Relaxed surfaces of SrAs (Immm)

Miller indices refer to the conventional cell with roughly a = 4.3 Å, b = 8.6 Å, c = 6.8 Å. A slab's termination, or an adsorbate's site, needn't be the most stable one. Unless it was free, the lattice is the bulk crystal's, which may come from another functional.

A (110) slab (8 As and 8 Sr atoms), relaxed in r2SCAN:
16
Lattice="5.8417 0 0 -1.8808 5.5306 0 0 0 29.8268" pbc="T T F"
Sr 4.202 1.175 7.939
As 1.276 1.736 8.808
As 2.729 3.763 8.808
Sr -0.248 4.361 9.962
Sr 2.349 2.501 11.752
As -0.604 3.084 12.886
As 0.847 5.11 12.886
Sr 5.612 0.164 14.01
Sr 0.506 3.821 15.817
As 0.881 0.902 16.941
As 3.391 4.407 16.941
Sr 3.769 1.484 18.075
Sr -1.356 5.155 19.865
As 3.39 0.222 21.019
As 4.842 2.25 21.019
Sr 1.917 2.811 21.888
